Relaxed structures: CdSe/ZnTe on CdSe0.75Te0.25(110)

Each layer is strained to the substrate's lattice, and an alloy is one quasirandom cell.

Bulk CdSe, strained in its (110) plane (CdSe), relaxed in r2SCAN+rVV10:
{"group": "Imm2", "cell": {"a": 4.248, "b": 4.397, "c": 6.219}, "sites": [["Cd", "2a", 0, 0, 0.2536], ["Se", "2b", 0, 0.5, 0.4964]]}

Bulk ZnTe, strained in its (110) plane (ZnTe), relaxed in r2SCAN+rVV10:
{"group": "Imm2", "cell": {"a": 4.24, "b": 4.397, "c": 6.219}, "sites": [["Te", "2b", 0, 0.5, 0.4969], ["Zn", "2a", 0, 0, 0.2531]]}

A superlattice of the two layers (8 Cd, 8 Se, 8 Te and 8 Zn atoms), relaxed in r2SCAN:
32
Lattice="4.3975 0 0 0 6.219 0 0 0 33.9509" pbc="T T T"
Se 2.199 4.568 1.016
Cd 0 6.095 1.065
Se 0 1.458 3.204
Cd 2.199 2.969 3.153
Se 2.199 4.568 5.286
Cd 0 6.08 5.33
Se 0 1.465 7.448
Cd 2.199 2.978 7.418
Se 2.199 4.574 9.547
Cd 0 6.088 9.577
Se 0 1.459 11.708
Cd 2.199 2.971 11.664
Se 2.199 4.568 13.789
Cd 0 6.078 13.84
Cd 2.199 2.986 15.927
Se 0 1.46 15.974
Zn 0 0.096 18.023
Te 2.199 4.809 18.083
Te 0 1.689 20.147
Zn 2.199 3.208 20.186
Zn 0 0.095 22.27
Te 2.199 4.794 22.302
Te 0 1.68 24.397
Zn 2.199 3.2 24.419
Zn 0 0.09 26.517
Te 2.199 4.79 26.54
Te 0 1.684 28.636
Zn 2.199 3.204 28.667
Zn 0 0.098 30.752
Te 2.199 4.798 30.791
Te 0 1.699 32.857
Zn 2.199 3.205 32.915
